Relaxed structures from a DFT study of interstitial H in amorphous In-Zn oxide (In:Zn = 2:1)

They can include metastable forms and reference structures, such as a clean host or a free molecule. Learned potentials proposed many of the starting structures, and made any amorphous part.

A periodic cell (HIn48O96Zn24, charge -1), relaxed in HSE06:
169
Lattice="13.0218 0 0 0 13.0218 0 0 0 13.0218" pbc="T T T"
O 3.533 4.818 0.221
In 13.018 7.591 0.271
O 2.646 1.09 0.378
O 2.186 7.705 0.424
O 5.027 2.063 0.631
O 10.921 8.024 0.591
O 2.476 10.95 0.651
Zn 12.821 4.66 0.778
Zn 9.907 6.311 0.858
Zn 3.287 9.274 0.925
O 0.341 12.829 0.93
Zn 7.221 8.716 1.004
O 6.449 12.291 1.041
In 6.882 2.781 1.052
In 3.166 3.004 1.132
O 10.851 4.342 1.111
In 5.81 5.921 1.062
O 0.952 3.202 1.232
O 5.213 9.386 1.297
In 8.449 11.728 1.29
O 10.174 0.038 1.387
O 7.716 6.873 1.51
O 11.592 10.419 1.472
O 0.38 6.29 1.905
In 2.38 12.597 1.87
O 8.556 9.755 2.057
In 2.422 6.774 2.343
In 12.068 12.163 2.383
O 6.183 4.304 2.514
In 10.566 8.885 2.473
O 4.485 6.624 2.637
O 7.347 1.702 2.816
O 10.405 6.503 2.849
O 2.725 8.883 2.906
O 3.041 3.903 3.006
Zn 9.363 0.8 3.141
In 10.464 4.247 3.148
In 5.966 12.745 3.106
O 3.841 0.065 3.197
In 4.877 8.845 3.304
O 1.046 11.68 3.339
O 8.112 12.235 3.351
In 8.42 6.816 3.631
O 12.408 8.637 3.646
O 1.004 1.427 3.852
In 1.246 3.475 3.894
In 4.651 4.817 3.861
In 12.617 6.541 3.863
O 5.764 10.7 3.867
O 10.312 2.349 3.993
O 12.376 4.453 4.045
O 8.625 4.773 4.027
O 6.834 8.109 3.959
In 1.171 9.774 4.039
O 11.175 12.887 4.017
In 7.29 3.207 4.236
In 7.901 10.181 4.21
O 1.731 6.434 4.273
O 9.589 8.709 4.332
Zn 12.189 1.466 4.447
Zn 2.428 0.123 4.648
O 5.45 3.418 5.318
O 5.891 12.936 5.335
O 4.331 8.793 5.411
O 4.75 6.113 5.476
In 11.352 8.783 5.611
O 9.038 11.3 5.671
Zn 10.924 11.887 5.675
O 8.046 1.99 5.774
O 1.504 4.117 5.84
O 11.688 6.684 5.809
In 2.813 7.306 5.818
O 12.352 10.576 5.812
O 1.362 8.818 5.869
In 4.934 10.954 5.877
Zn 7.791 12.973 5.925
Zn 5.022 1.55 5.991
In 6.192 7.806 5.952
O 2.856 11.518 5.97
O 3.106 1.262 6.124
In 10.098 2.374 6.234
O 12.253 2.43 6.191
O 6.811 9.836 6.299
O 7.965 6.763 6.438
In 12.568 4.622 6.504
O 10.691 0.368 6.851
Zn 2.159 2.718 6.93
O 10.46 4.444 6.946
Zn 9.893 6.486 6.861
In 4.868 4.883 7.134
In 1.099 10.457 7.148
O 10.111 8.722 7.275
Zn 12.673 1.002 7.467
In 8.548 10.35 7.474
Zn 2.824 12.883 7.463
Zn 7.341 2.734 7.581
O 3.071 6.254 7.631
O 5.811 1.567 7.832
O 0.891 12.477 7.816
O 7.878 12.506 7.854
O 5.549 7.515 7.988
O 3.665 3.508 8.093
O 6.669 4.549 8.078
O 5.049 11.126 8.148
O 9.156 2.299 8.195
O 0.333 5.195 8.332
O 1.159 2.192 8.531
In 7.393 6.568 8.509
Zn 5.911 9.445 8.617
O 2.441 9.476 8.62
In 9.738 0.203 8.756
O 9.467 6.248 8.924
O 12.7 10.272 8.869
In 9.708 4.155 8.962
O 7.735 9.185 9.047
In 6.136 12.794 8.978
In 2.247 4.698 9.12
In 3.612 7.635 9.082
In 10.932 9.172 9.104
O 9.818 11.044 9.123
O 3.602 0.054 9.225
O 11.769 0.82 9.278
Zn 4.835 2.356 9.286
O 12.24 7.691 9.78
In 13.013 12.213 9.792
Zn 2.372 1.429 9.921
In 3.61 10.984 9.928
In 0.869 8.995 10.114
In 12.721 2.513 10.157
O 4.676 9.062 10.211
O 11.274 4.053 10.315
O 3.917 5.447 10.294
In 12.673 5.718 10.258
H 6.929 11.605 10.303
O 1.989 7.27 10.45
O 6.135 1.208 10.582
O 8.492 3.655 10.585
O 7.274 6.804 10.584
O 9.205 0.541 10.724
O 1.06 4.054 10.722
In 8.316 10.453 10.725
O 1.621 11.042 10.687
Zn 9.311 7.086 10.8
O 3.778 2.441 10.931
O 9.887 8.922 10.95
O 0.893 0.873 11.036
Zn 7.871 1.865 11.112
Zn 6.034 8.129 11.353
Zn 7.564 5.106 11.464
Zn 4.58 4.1 11.647
O 4.56 11.806 11.664
O 11.938 11.766 11.652
In 3.129 6.474 12.014
In 4.586 0.791 12.089
O 0.01 9.303 12.143
O 11.629 2.032 12.209
In 10.109 3.637 12.226
O 9.395 5.689 12.156
O 7.027 9.568 12.248
In 10.46 0.209 12.297
O 12.658 5.875 12.306
O 9.327 11.276 12.45
In 10.956 9.91 12.493
O 5.002 7.134 12.619
In 0.789 11.228 12.586
O 6.281 4.385 12.658
In 0.575 1.624 12.975
O 8.564 2.337 12.967
Zn 5.643 10.864 12.973

A periodic cell (HIn48O96Zn24, charge -1), relaxed in r2SCAN:
169
Lattice="13.0218 0 0 0 13.0218 0 0 0 13.0218" pbc="T T T"
O 3.624 4.814 0.221
In 0.026 7.642 0.25
O 2.654 1.097 0.317
O 2.193 7.716 0.406
O 10.941 8.069 0.534
O 5.061 2.005 0.629
O 2.493 10.989 0.61
Zn 10.227 6.227 0.746
Zn 12.876 4.669 0.756
Zn 3.257 9.301 0.916
O 0.333 12.874 0.916
In 6.928 2.732 1.008
In 5.737 5.886 1.021
Zn 7.156 8.747 0.994
In 3.214 2.987 1.131
O 10.924 4.233 1.064
O 6.489 12.287 1.128
O 1 3.229 1.211
O 5.179 9.424 1.278
In 8.476 11.763 1.342
O 10.124 0.07 1.44
O 7.58 6.91 1.442
O 11.514 10.472 1.467
In 2.377 12.628 1.849
O 0.361 6.316 1.891
O 8.503 9.816 2.084
In 2.393 6.809 2.355
In 10.534 8.872 2.421
In 12.083 12.19 2.389
O 6.159 4.271 2.49
O 4.459 6.641 2.631
O 10.451 6.432 2.713
O 7.398 1.676 2.792
O 2.679 8.921 2.907
O 3.056 3.906 2.994
In 10.484 4.248 3.109
In 5.916 12.756 3.143
O 3.807 0.141 3.192
Zn 9.367 0.816 3.21
In 4.846 8.85 3.299
O 1.053 11.727 3.337
In 8.364 6.766 3.447
O 12.337 8.69 3.634
O 0.998 1.473 3.824
O 5.737 10.711 3.845
O 8.097 12.302 3.763
In 1.257 3.535 3.899
In 4.64 4.848 3.865
In 12.575 6.591 3.864
O 6.778 8.079 3.926
O 10.328 2.374 4.002
O 8.625 4.774 3.976
O 11.189 12.938 4.016
O 12.375 4.477 4.057
In 1.108 9.815 4.105
In 7.259 3.234 4.184
O 9.491 8.46 4.199
In 7.926 10.108 4.24
O 1.71 6.401 4.27
Zn 12.2 1.53 4.43
Zn 2.358 0.127 4.626
O 5.433 3.446 5.322
O 5.752 12.981 5.331
O 4.345 8.812 5.435
O 4.743 6.137 5.486
In 11.152 8.925 5.56
O 9.604 10.666 5.593
Zn 7.687 0.072 5.72
O 8.022 2.062 5.742
O 12.503 10.574 5.727
Zn 11.086 11.92 5.664
O 11.669 6.735 5.789
In 2.816 7.276 5.822
O 1.522 4.176 5.859
In 6.21 7.806 5.94
O 1.401 8.777 5.889
In 4.906 10.949 5.85
Zn 4.939 1.616 5.968
O 2.816 11.524 5.952
O 3.039 1.277 6.101
In 10.094 2.419 6.212
O 12.266 2.477 6.195
O 6.899 9.875 6.208
In 12.553 4.703 6.481
O 7.949 6.766 6.495
O 10.683 0.383 6.777
Zn 9.897 6.522 6.849
Zn 2.138 2.747 6.913
O 10.431 4.484 6.932
In 1.134 10.444 7.147
In 4.875 4.913 7.169
O 10.125 8.571 7.339
Zn 12.693 1.036 7.421
In 8.614 10.303 7.418
Zn 2.811 12.893 7.437
Zn 7.33 2.79 7.542
O 7.935 12.455 7.57
O 3.064 6.217 7.652
O 5.829 1.571 7.766
O 0.877 12.513 7.793
O 5.538 7.533 7.99
O 3.684 3.477 8.079
O 6.678 4.563 8.125
O 5.069 11.107 8.085
O 9.133 2.296 8.17
O 0.308 5.185 8.352
O 1.189 2.253 8.55
In 7.416 6.628 8.549
Zn 5.912 9.445 8.622
O 2.468 9.477 8.624
In 9.737 0.2 8.67
O 12.701 10.274 8.843
In 6.204 12.789 8.828
In 9.684 4.172 8.943
O 9.488 6.264 8.984
O 7.738 9.172 9.018
In 2.23 4.649 9.118
In 3.621 7.62 9.091
In 10.945 9.146 9.119
O 9.821 11.046 9.086
O 3.621 0.057 9.183
O 11.757 0.853 9.211
Zn 4.853 2.337 9.256
In 12.979 12.23 9.752
Zn 2.384 1.409 9.895
O 12.252 7.713 9.861
In 3.635 11 9.908
In 12.716 2.527 10.132
In 0.893 9.022 10.12
H 6.967 11.634 10.143
O 4.688 9.082 10.214
O 11.261 4.052 10.301
O 3.927 5.432 10.277
In 12.66 5.728 10.278
O 6.125 1.198 10.493
O 1.972 7.256 10.451
O 9.155 0.503 10.634
O 8.476 3.659 10.582
O 7.283 6.843 10.633
O 1.631 11.086 10.641
In 8.316 10.474 10.704
O 1.048 4.082 10.785
Zn 9.337 7.097 10.839
O 3.768 2.456 10.905
O 0.897 0.866 11.004
Zn 7.849 1.862 11.022
O 9.868 8.948 10.958
Zn 6.035 8.17 11.371
Zn 7.572 5.131 11.465
Zn 4.623 4.091 11.594
O 11.909 11.812 11.625
O 4.598 11.808 11.654
In 4.572 0.799 12.036
In 3.125 6.454 12.003
O 0.04 9.37 12.141
O 11.621 2.004 12.164
In 10.111 3.604 12.185
O 9.41 5.673 12.162
O 7.016 9.631 12.24
In 10.372 0.252 12.284
O 12.529 5.909 12.341
O 9.296 11.327 12.449
In 10.967 9.973 12.466
In 0.804 11.317 12.538
O 6.309 4.336 12.629
O 4.982 7.16 12.593
In 0.58 1.666 12.938
O 8.602 2.214 12.897
Zn 5.629 10.901 13.007

A periodic cell (HIn48O96Zn24, charge -1), relaxed in HSE06:
169
Lattice="13.0218 0 0 0 13.0218 0 0 0 13.0218" pbc="T T T"
O 3.597 4.821 0.217
In 0.045 7.635 0.239
O 2.642 1.095 0.342
O 2.2 7.719 0.416
O 10.969 8.067 0.542
O 5.04 2.034 0.592
O 2.482 10.993 0.612
Zn 10.254 6.224 0.73
Zn 12.877 4.677 0.766
Zn 3.253 9.314 0.942
O 0.318 12.855 0.908
In 6.894 2.753 1.017
In 5.73 5.898 1.026
Zn 7.147 8.761 1.006
In 3.188 2.996 1.122
O 10.923 4.237 1.062
O 0.995 3.221 1.172
O 6.515 12.267 1.152
O 5.176 9.434 1.3
In 8.494 11.742 1.322
O 10.106 0.063 1.413
O 7.557 6.921 1.45
O 11.471 10.472 1.472
O 0.368 6.335 1.894
In 2.365 12.618 1.851
O 8.507 9.821 2.099
In 2.387 6.837 2.367
In 10.541 8.857 2.423
In 12.083 12.168 2.382
O 6.144 4.283 2.49
O 4.443 6.632 2.629
O 10.443 6.428 2.707
O 7.38 1.696 2.789
O 2.689 8.926 2.926
O 3.048 3.873 3.004
In 10.484 4.25 3.104
O 3.815 0.095 3.177
Zn 9.359 0.824 3.185
In 5.928 12.725 3.153
In 4.861 8.848 3.311
O 1.032 11.691 3.305
In 8.363 6.768 3.426
O 12.336 8.677 3.64
O 1.003 1.47 3.833
O 8.097 12.31 3.783
In 1.256 3.52 3.919
In 4.626 4.841 3.851
O 8.616 4.777 3.942
In 12.582 6.582 3.867
O 6.783 8.066 3.941
O 5.754 10.697 3.868
O 10.322 2.38 3.995
O 12.385 4.474 4.019
O 11.196 12.932 3.996
In 1.095 9.806 4.104
In 7.26 3.242 4.178
O 9.495 8.455 4.187
In 7.933 10.108 4.248
O 1.711 6.425 4.276
Zn 12.195 1.523 4.427
Zn 2.407 0.147 4.628
O 5.433 3.446 5.303
O 5.749 12.977 5.326
O 4.365 8.805 5.438
O 4.73 6.123 5.476
In 11.141 8.911 5.559
O 9.598 10.645 5.601
Zn 11.072 11.913 5.647
Zn 7.683 0.082 5.721
O 8.028 2.081 5.736
O 12.49 10.549 5.736
O 11.669 6.72 5.78
In 2.828 7.292 5.814
O 1.494 4.173 5.861
In 6.221 7.806 5.949
O 1.435 8.804 5.884
In 4.915 10.948 5.861
Zn 4.943 1.614 5.966
O 2.84 11.534 5.955
O 3.042 1.294 6.115
In 10.097 2.411 6.21
O 12.253 2.475 6.187
O 6.909 9.871 6.218
In 12.547 4.702 6.494
O 7.936 6.756 6.519
O 10.687 0.379 6.78
Zn 2.119 2.755 6.932
O 10.443 4.469 6.947
Zn 9.891 6.518 6.873
In 4.847 4.899 7.142
In 1.13 10.445 7.146
O 10.146 8.568 7.348
Zn 12.68 1.034 7.435
In 8.624 10.306 7.427
Zn 2.8 12.896 7.438
Zn 7.329 2.785 7.535
O 3.078 6.254 7.65
O 7.947 12.462 7.576
O 5.829 1.564 7.768
O 0.869 12.489 7.791
O 5.548 7.553 7.994
O 3.653 3.501 8.087
O 6.632 4.551 8.106
O 5.086 11.134 8.091
O 9.136 2.296 8.162
O 0.32 5.208 8.346
O 1.147 2.213 8.536
In 7.382 6.568 8.546
O 2.468 9.502 8.625
Zn 5.928 9.462 8.623
In 9.745 0.197 8.674
In 6.233 12.792 8.831
O 12.711 10.266 8.856
In 9.698 4.152 8.951
O 9.459 6.23 8.974
O 7.75 9.215 9.032
In 2.239 4.707 9.126
In 3.626 7.665 9.075
In 10.962 9.149 9.12
O 9.836 11.048 9.08
O 3.594 0.06 9.193
O 11.756 0.833 9.229
Zn 4.834 2.32 9.241
In 12.99 12.222 9.75
Zn 2.362 1.422 9.897
O 12.27 7.706 9.856
In 3.639 11.019 9.915
In 12.714 2.515 10.136
In 0.899 9.024 10.12
O 4.693 9.106 10.204
H 6.985 11.65 10.167
O 11.266 4.038 10.304
O 3.914 5.439 10.293
In 12.648 5.716 10.271
O 6.13 1.19 10.489
O 2.021 7.305 10.458
O 9.178 0.516 10.642
O 8.482 3.657 10.576
O 7.277 6.832 10.615
O 1.635 11.086 10.645
O 1.04 4.078 10.74
In 8.332 10.469 10.703
Zn 9.319 7.095 10.814
O 3.77 2.447 10.894
O 0.883 0.874 11.014
Zn 7.854 1.859 11.038
O 9.889 8.942 10.95
Zn 6.04 8.175 11.362
Zn 7.583 5.125 11.481
Zn 4.599 4.092 11.611
O 11.923 11.793 11.622
O 4.59 11.824 11.667
In 4.568 0.81 12.023
In 3.147 6.481 12.008
O 0.045 9.366 12.147
O 11.608 1.994 12.174
In 10.101 3.594 12.194
O 9.424 5.67 12.151
O 7.023 9.633 12.241
In 10.404 0.221 12.265
O 12.567 5.911 12.329
O 9.316 11.309 12.436
In 10.977 9.955 12.466
In 0.81 11.307 12.532
O 6.294 4.364 12.638
O 4.992 7.172 12.599
In 0.568 1.645 12.947
O 8.562 2.271 12.911
Zn 5.642 10.91 13.006
